Relaxed structures from a DFT study of interstitial H at the 30° Shockley partial in Si (Fd-3m)

They can include metastable forms and reference structures, such as a clean host or a free molecule. Learned potentials proposed many of the starting structures, and made any amorphous part.

The defect in the dipole's cell (HSi576, net moment 1 μB), relaxed in r2SCAN:
577
Lattice="20.5541 -18.8822 0.9265 19.5229 18.8822 -0.7957 0 0 15.3992" pbc="T T T"
Si 11.998 9.023 -0.307
Si 27.567 9.826 -0.267
Si 25.381 6.675 -0.182
Si 25.362 9.023 -0.186
Si 14.238 9.805 -0.193
Si 14.268 12.172 -0.165
Si 21.017 2.741 -0.053
Si 16.551 3.531 -0.086
Si 23.225 3.532 -0.081
Si 16.501 5.887 -0.149
Si 23.172 5.884 -0.13
Si 18.726 6.667 -0.123
Si 18.709 9.023 -0.134
Si 20.932 9.806 -0.133
Si 20.942 12.163 -0.1
Si 16.509 12.951 -0.104
Si 23.161 12.95 -0.13
Si 23.196 15.306 -0.062
Si 16.572 15.31 -0.026
Si 18.81 16.106 -0.009
Si 12.379 -0.411 0.14
Si 14.551 0.388 0.066
Si 21.116 0.387 0.053
Si 25.752 -2.741 0.242
Si 12.422 -2.779 0.265
Si 28.092 -6.659 0.409
Si 10.289 -6.035 0.435
Si 10.284 -3.727 0.437
Si 8.049 -6.725 0.555
Si 30.36 -5.929 0.565
Si 5.879 -2.772 0.673
Si 30.556 -3.605 0.788
Si 32.729 -2.735 0.928
Si 5.952 -0.392 0.851
Si 3.788 0.41 0.944
Si 39.553 -0.407 1.072
Si 37.361 0.396 1.127
Si 4.064 2.764 1.165
Si 6.332 3.529 1.245
Si 32.838 -0.376 1.304
Si 6.378 5.894 1.321
Si 33.116 3.607 1.434
Si 33.134 5.946 1.478
Si 8.627 6.645 1.522
Si 30.908 2.869 1.642
Si 28.701 6.717 1.603
Si 28.688 9.055 1.628
Si 10.893 9.802 1.611
Si 9.185 -0.624 1.717
Si 10.95 2.693 1.681
Si 13.138 5.876 1.686
Si 26.505 5.898 1.729
Si 15.361 9.026 1.745
Si 24.254 9.802 1.748
Si 24.349 2.745 1.841
Si 13.174 3.514 1.763
Si 26.547 3.545 1.772
Si 19.843 5.881 1.81
Si 15.369 6.665 1.762
Si 22.06 6.665 1.797
Si 22.039 9.017 1.788
Si 17.593 9.808 1.789
Si 17.613 12.167 1.823
Si 24.255 12.15 1.777
Si 19.841 12.953 1.835
Si 28.844 -0.388 1.909
Si 24.476 0.391 1.925
Si 17.679 2.743 1.861
Si 19.896 3.526 1.863
Si 19.894 15.311 1.91
Si 22.117 16.108 1.888
Si 15.595 -0.401 2.04
Si 22.271 -0.4 1.967
Si 11.245 0.367 2.037
Si 17.8 0.391 2
Si 17.963 -16.116 2.098
Si 20.189 -15.319 2.08
Si 20.175 -3.536 2.107
Si 15.723 -2.754 2.126
Si 22.391 -2.753 2.109
Si 20.24 -12.962 2.151
Si 15.822 -12.158 2.204
Si 22.47 -12.178 2.168
Si 15.822 -9.809 2.229
Si 22.487 -9.818 2.196
Si 18.038 -9.026 2.192
Si 24.721 -9.04 2.244
Si 18.015 -6.673 2.178
Si 24.71 -6.678 2.22
Si 13.57 -5.906 2.242
Si 20.232 -5.89 2.167
Si 13.526 -3.553 2.191
Si 26.911 -3.533 2.201
Si 11.388 -9.065 2.347
Si 26.943 -5.894 2.304
Si 9.169 -2.884 2.328
Si 30.897 0.608 2.258
Si 29.205 -9.856 2.408
Si 11.375 -6.727 2.37
Si 29.131 -2.705 2.364
Si 31.478 -6.711 2.514
Si 6.943 -5.955 2.5
Si 6.962 -3.617 2.548
Si 33.721 -5.922 2.688
Si 7.256 0.365 2.699
Si 33.836 -3.562 2.814
Si 36.074 -2.779 2.861
Si 2.717 -0.405 2.863
Si 0.527 0.399 2.917
Si 36.301 -0.417 3.053
Si 34.138 0.387 3.145
Si 7.477 2.705 3.153
Si 34.203 2.767 3.311
Si 32.028 6.716 3.422
Si 9.748 3.431 3.538
Si 29.792 3.713 3.532
Si 9.754 5.821 3.482
Si 29.788 6.023 3.537
Si 11.994 6.631 3.592
Si 12.006 9.005 3.558
Si 27.582 9.811 3.581
Si 14.317 2.734 3.729
Si 27.654 2.764 3.695
Si 16.495 5.882 3.703
Si 23.182 5.883 3.717
Si 18.721 6.665 3.727
Si 25.392 6.676 3.662
Si 18.708 9.022 3.716
Si 25.368 9.026 3.661
Si 14.24 9.802 3.665
Si 20.932 9.808 3.716
Si 14.267 12.17 3.698
Si 20.948 12.165 3.748
Si 23.169 12.954 3.718
Si 27.702 0.394 3.809
Si 21.026 2.742 3.795
Si 16.542 3.525 3.765
Si 23.233 3.529 3.765
Si 16.508 12.948 3.757
Si 23.218 15.311 3.784
Si 18.955 -0.396 3.914
Si 25.527 -0.401 3.895
Si 14.437 0.385 3.947
Si 21.159 0.389 3.89
Si 16.587 15.306 3.855
Si 18.814 16.106 3.861
Si 21.275 -16.115 3.999
Si 16.886 -15.313 4.048
Si 23.518 -15.321 4.023
Si 16.846 -3.54 4.049
Si 19.053 -2.75 4.021
Si 12.224 -0.429 4.046
Si 16.919 -12.957 4.112
Si 23.576 -12.962 4.097
Si 19.138 -12.171 4.085
Si 19.146 -9.815 4.113
Si 21.37 -9.033 4.117
Si 21.351 -6.676 4.101
Si 16.902 -5.892 4.103
Si 23.577 -5.898 4.128
Si 23.526 -3.542 4.054
Si 12.413 -2.775 4.121
Si 25.748 -2.748 4.088
Si 25.819 -12.188 4.163
Si 12.509 -9.835 4.243
Si 25.845 -9.82 4.184
Si 14.713 -9.029 4.163
Si 14.692 -6.68 4.154
Si 28.087 -9.043 4.303
Si 28.098 -6.664 4.256
Si 10.245 -5.915 4.292
Si 10.224 -3.554 4.3
Si 30.36 -3.46 4.316
Si 8.046 -6.725 4.406
Si 30.338 -5.85 4.369
Si 5.92 -2.791 4.516
Si 6.132 -0.429 4.638
Si 32.648 -2.737 4.683
Si 3.925 0.392 4.748
Si 30.937 0.606 4.712
Si 32.991 -0.403 5.036
Si 39.499 -0.407 4.966
Si 37.308 0.399 5.034
Si 4.083 2.756 5.005
Si 6.346 3.52 5.079
Si 6.386 5.888 5.162
Si 33.133 3.613 5.254
Si 33.14 5.95 5.323
Si 30.932 2.862 5.364
Si 8.632 6.644 5.367
Si 10.879 9.836 5.442
Si 10.922 2.679 5.547
Si 13.131 5.858 5.545
Si 28.696 6.723 5.499
Si 28.688 9.059 5.501
Si 13.16 3.493 5.622
Si 26.541 3.546 5.619
Si 26.499 5.9 5.583
Si 15.364 6.655 5.615
Si 22.06 6.665 5.64
Si 15.362 9.017 5.598
Si 22.038 9.017 5.635
Si 17.595 9.801 5.641
Si 24.251 9.803 5.594
Si 24.25 12.15 5.629
Si 28.983 -0.361 5.671
Si 17.682 2.744 5.706
Si 24.343 2.745 5.698
Si 19.897 3.528 5.707
Si 19.844 5.882 5.656
Si 17.618 12.16 5.674
Si 19.847 12.951 5.685
Si 22.134 16.108 5.734
Si 15.629 -0.402 5.843
Si 22.247 -0.401 5.844
Si 17.824 0.392 5.818
Si 24.444 0.391 5.816
Si 19.911 15.308 5.763
Si 20.185 -15.317 5.939
Si 17.957 -16.114 5.959
Si 20.237 -12.959 6.005
Si 15.827 -12.155 6.05
Si 22.467 -12.173 6.021
Si 22.488 -9.813 6.047
Si 18.039 -9.025 6.043
Si 18.013 -6.673 6.031
Si 20.23 -5.891 6.019
Si 13.53 -3.557 6.038
Si 20.173 -3.537 5.957
Si 15.725 -2.755 5.964
Si 22.389 -2.754 5.958
Si 11.088 0.347 5.988
Si 15.823 -9.806 6.079
Si 24.722 -9.033 6.095
Si 24.716 -6.67 6.069
Si 13.575 -5.909 6.083
Si 26.951 -5.879 6.146
Si 26.92 -3.512 6.05
Si 29.158 -2.69 6.141
Si 11.388 -9.068 6.172
Si 11.379 -6.731 6.171
Si 29.204 -9.855 6.255
Si 31.45 -6.663 6.336
Si 9.144 -2.873 6.306
Si 6.937 -5.958 6.354
Si 6.944 -3.621 6.427
Si 33.696 -5.902 6.535
Si 33.739 -3.532 6.629
Si 36.003 -2.767 6.695
Si 2.781 -0.404 6.662
Si 0.588 0.4 6.73
Si 7.091 0.394 6.653
Si 36.157 -0.401 6.942
Si 9.141 -0.621 6.962
Si 33.95 0.421 7.049
Si 7.448 2.724 7.023
Si 34.159 2.784 7.167
Si 9.747 5.829 7.335
Si 32.03 6.718 7.27
Si 9.733 3.441 7.395
Si 29.849 3.549 7.366
Si 29.83 5.909 7.378
Si 11.986 6.646 7.436
Si 11.995 9.027 7.394
Si 27.567 9.827 7.43
Si 27.656 2.772 7.538
Si 25.377 6.683 7.506
Si 25.36 9.029 7.507
Si 14.235 9.808 7.508
Si 14.26 12.176 7.535
Si 27.845 0.425 7.606
Si 14.332 2.731 7.577
Si 21.014 2.743 7.643
Si 16.551 3.529 7.614
Si 23.221 3.533 7.613
Si 16.502 5.885 7.553
Si 23.171 5.886 7.567
Si 18.727 6.665 7.578
Si 18.711 9.021 7.568
Si 20.934 9.806 7.568
Si 20.944 12.162 7.601
Si 16.503 12.952 7.596
Si 23.162 12.95 7.571
Si 23.202 15.306 7.643
Si 25.633 -0.393 7.715
Si 21.111 0.389 7.745
Si 16.561 15.311 7.677
Si 18.804 16.106 7.695
Si 21.291 -16.114 7.843
Si 12.379 -0.412 7.84
Si 18.908 -0.398 7.773
Si 14.552 0.385 7.767
Si 16.862 -15.317 7.902
Si 23.531 -15.322 7.864
Si 23.582 -12.963 7.94
Si 19.132 -12.173 7.938
Si 21.353 -6.675 7.949
Si 16.832 -3.538 7.898
Si 23.525 -3.535 7.9
Si 19.037 -2.751 7.866
Si 25.752 -2.745 7.932
Si 16.909 -12.959 7.964
Si 25.825 -12.193 8.007
Si 19.145 -9.816 7.964
Si 25.846 -9.823 8.031
Si 14.707 -9.033 8.014
Si 21.37 -9.032 7.968
Si 14.681 -6.683 8.007
Si 16.892 -5.892 7.954
Si 23.579 -5.893 7.976
Si 12.422 -2.779 7.964
Si 12.494 -9.818 8.093
Si 28.09 -6.659 8.103
Si 10.289 -6.035 8.134
Si 10.284 -3.727 8.136
Si 30.329 -3.441 8.137
Si 28.085 -9.041 8.151
Si 30.324 -5.834 8.217
Si 8.049 -6.724 8.254
Si 5.883 -2.772 8.375
Si 32.599 -2.717 8.55
Si 5.953 -0.391 8.552
Si 3.789 0.411 8.646
Si 39.551 -0.407 8.774
Si 37.36 0.397 8.829
Si 4.065 2.765 8.865
Si 6.333 3.531 8.945
Si 32.823 -0.374 8.985
Si 6.378 5.895 9.021
Si 33.115 3.611 9.131
Si 33.134 5.949 9.177
Si 8.627 6.648 9.221
Si 30.904 2.884 9.338
Si 28.699 6.723 9.299
Si 28.689 9.06 9.327
Si 10.877 9.84 9.29
Si 9.186 -0.625 9.418
Si 10.95 2.693 9.382
Si 26.529 3.577 9.449
Si 13.138 5.877 9.385
Si 26.496 5.92 9.417
Si 15.36 9.028 9.444
Si 24.255 9.801 9.447
Si 24.341 2.752 9.535
Si 13.175 3.514 9.463
Si 19.844 5.88 9.51
Si 15.369 6.666 9.462
Si 22.06 6.664 9.496
Si 22.04 9.017 9.488
Si 17.592 9.808 9.489
Si 24.257 12.149 9.477
Si 17.61 12.168 9.522
Si 19.84 12.953 9.535
Si 28.824 -0.362 9.616
Si 24.461 0.397 9.614
Si 17.68 2.742 9.561
Si 19.896 3.526 9.562
Si 19.891 15.31 9.61
Si 22.116 16.108 9.588
Si 15.596 -0.402 9.74
Si 22.259 -0.397 9.66
Si 11.246 0.367 9.737
Si 17.8 0.39 9.698
Si 17.964 -16.116 9.799
Si 20.189 -15.319 9.781
Si 20.158 -3.537 9.797
Si 15.724 -2.755 9.825
Si 22.366 -2.75 9.79
Si 20.239 -12.962 9.851
Si 15.822 -12.156 9.904
Si 22.469 -12.178 9.868
Si 15.821 -9.808 9.928
Si 22.486 -9.819 9.896
Si 18.037 -9.026 9.891
Si 24.719 -9.039 9.943
Si 18.014 -6.674 9.877
Si 24.706 -6.677 9.919
Si 13.571 -5.905 9.941
Si 20.23 -5.891 9.865
Si 13.526 -3.553 9.891
Si 26.891 -3.525 9.898
Si 30.888 0.624 9.942
Si 11.388 -9.063 10.046
Si 26.936 -5.888 9.996
Si 9.172 -2.884 10.029
Si 29.115 -2.694 9.971
Si 29.202 -9.852 10.105
Si 11.376 -6.726 10.07
Si 31.449 -6.657 10.18
Si 6.945 -5.956 10.2
Si 6.965 -3.618 10.249
Si 33.699 -5.904 10.377
Si 7.258 0.366 10.4
Si 33.737 -3.54 10.466
Si 36.009 -2.774 10.536
Si 2.717 -0.405 10.563
Si 0.526 0.399 10.617
Si 36.285 -0.419 10.748
Si 34.119 0.382 10.84
Si 7.478 2.707 10.853
Si 34.196 2.764 11.009
Si 32.028 6.72 11.121
Si 9.748 3.433 11.238
Si 29.787 3.727 11.228
Si 9.754 5.825 11.18
Si 29.787 6.034 11.236
Si 11.996 9.027 11.241
Si 11.99 6.646 11.283
Si 27.583 9.811 11.282
Si 14.318 2.734 11.429
Si 27.627 2.826 11.37
Si 16.496 5.882 11.402
Si 23.182 5.885 11.417
Si 18.722 6.665 11.427
Si 25.391 6.68 11.362
Si 18.709 9.022 11.415
Si 25.368 9.028 11.361
Si 14.234 9.812 11.358
Si 20.932 9.807 11.416
Si 14.256 12.182 11.387
Si 20.948 12.165 11.447
Si 23.17 12.952 11.418
Si 27.645 0.479 11.459
Si 21.025 2.743 11.494
Si 16.544 3.524 11.465
Si 23.232 3.531 11.464
Si 16.499 12.954 11.45
Si 16.552 15.313 11.532
Si 23.218 15.309 11.483
Si 18.791 16.107 11.548
Si 18.953 -0.396 11.614
Si 25.502 -0.388 11.585
Si 14.439 0.385 11.647
Si 21.157 0.39 11.589
Si 21.275 -16.115 11.699
Si 16.881 -15.315 11.746
Si 23.518 -15.321 11.723
Si 16.846 -3.54 11.75
Si 23.479 -3.541 11.733
Si 19.053 -2.75 11.721
Si 12.226 -0.429 11.747
Si 16.916 -12.959 11.811
Si 23.576 -12.962 11.796
Si 19.136 -12.173 11.785
Si 19.144 -9.816 11.813
Si 21.367 -9.034 11.817
Si 21.347 -6.678 11.8
Si 16.903 -5.892 11.803
Si 23.571 -5.897 11.826
Si 12.416 -2.775 11.822
Si 25.682 -2.743 11.751
Si 25.818 -12.187 11.862
Si 12.51 -9.832 11.943
Si 25.843 -9.82 11.883
Si 14.714 -9.027 11.863
Si 14.693 -6.679 11.854
Si 28.088 -6.661 11.949
Si 30.343 -3.454 11.925
Si 28.084 -9.041 12.001
Si 10.246 -5.915 11.992
Si 10.226 -3.554 12.001
Si 8.047 -6.725 12.107
Si 30.323 -5.84 12.067
Si 5.921 -2.791 12.215
Si 6.132 -0.429 12.338
Si 32.616 -2.731 12.393
Si 3.925 0.393 12.447
Si 30.928 0.624 12.389
Si 32.969 -0.4 12.737
Si 39.492 -0.407 12.663
Si 37.299 0.395 12.729
Si 4.084 2.757 12.704
Si 6.347 3.521 12.778
Si 6.387 5.889 12.861
Si 33.13 3.614 12.953
Si 33.139 5.951 13.023
Si 30.926 2.871 13.059
Si 8.633 6.647 13.066
Si 10.88 9.839 13.138
Si 10.922 2.68 13.246
Si 13.129 5.866 13.237
Si 28.697 6.723 13.201
Si 28.688 9.06 13.203
Si 28.911 -0.25 13.289
Si 13.159 3.498 13.317
Si 26.536 3.557 13.324
Si 26.497 5.907 13.287
Si 15.363 6.658 13.311
Si 22.062 6.664 13.342
Si 15.359 9.021 13.291
Si 22.038 9.017 13.336
Si 17.592 9.804 13.337
Si 24.253 9.799 13.297
Si 24.251 12.147 13.33
Si 17.684 2.744 13.407
Si 24.341 2.75 13.399
Si 19.899 3.528 13.409
Si 19.845 5.882 13.356
Si 17.615 12.163 13.367
Si 19.844 12.952 13.38
Si 22.127 16.108 13.427
Si 28.907 -2.555 13.483
Si 15.631 -0.401 13.544
Si 22.242 -0.4 13.545
Si 17.826 0.392 13.52
Si 24.437 0.397 13.517
Si 19.9 15.309 13.45
Si 20.181 -15.319 13.638
Si 17.953 -16.117 13.657
Si 20.235 -12.961 13.704
Si 15.826 -12.154 13.749
Si 22.465 -12.174 13.721
Si 22.485 -9.815 13.746
Si 18.038 -9.025 13.743
Si 18.013 -6.673 13.732
Si 20.23 -5.891 13.719
Si 13.533 -3.556 13.74
Si 20.17 -3.536 13.66
Si 26.801 -3.524 13.7
Si 15.73 -2.755 13.667
Si 22.384 -2.752 13.66
Si 11.089 0.348 13.687
Si 15.823 -9.806 13.779
Si 24.719 -9.035 13.795
Si 24.712 -6.671 13.769
Si 13.576 -5.908 13.784
Si 26.947 -5.883 13.842
Si 11.389 -9.067 13.872
Si 11.38 -6.731 13.871
Si 29.205 -9.852 13.953
Si 31.455 -6.66 14.028
Si 9.144 -2.873 14.006
Si 6.937 -5.959 14.054
Si 6.944 -3.622 14.126
Si 33.7 -5.902 14.236
Si 33.739 -3.536 14.329
Si 36.001 -2.768 14.393
Si 2.779 -0.404 14.359
Si 0.586 0.399 14.426
Si 7.091 0.395 14.352
Si 36.152 -0.402 14.64
Si 9.141 -0.621 14.661
Si 33.941 0.416 14.75
Si 7.448 2.724 14.723
H 29.816 -2.91 14.843
Si 34.154 2.78 14.866
Si 9.747 5.829 15.034
Si 32.03 6.716 14.97
Si 9.733 3.441 15.094
Si 29.85 3.543 15.07
Si 29.831 5.905 15.08
Si 11.987 6.645 15.133
Si 27.656 2.769 15.239
Si 27.843 0.421 15.307
Si 14.331 2.734 15.275
Si 25.631 -0.392 15.414
Si 21.289 -16.115 15.541
Si 18.912 -0.398 15.476
Si 16.858 -15.32 15.6
Si 23.53 -15.323 15.563
Si 23.582 -12.963 15.64
Si 19.13 -12.175 15.637
Si 21.355 -6.674 15.65
Si 16.838 -3.538 15.602
Si 23.527 -3.534 15.605
Si 19.045 -2.751 15.574
Si 16.908 -12.961 15.663
Si 25.825 -12.193 15.706
Si 19.145 -9.817 15.664
Si 25.848 -9.823 15.731
Si 14.707 -9.033 15.714
Si 21.37 -9.032 15.668
Si 14.682 -6.683 15.707
Si 16.893 -5.892 15.655
Si 23.582 -5.892 15.678
Si 12.494 -9.82 15.793
Si 28.088 -9.041 15.851
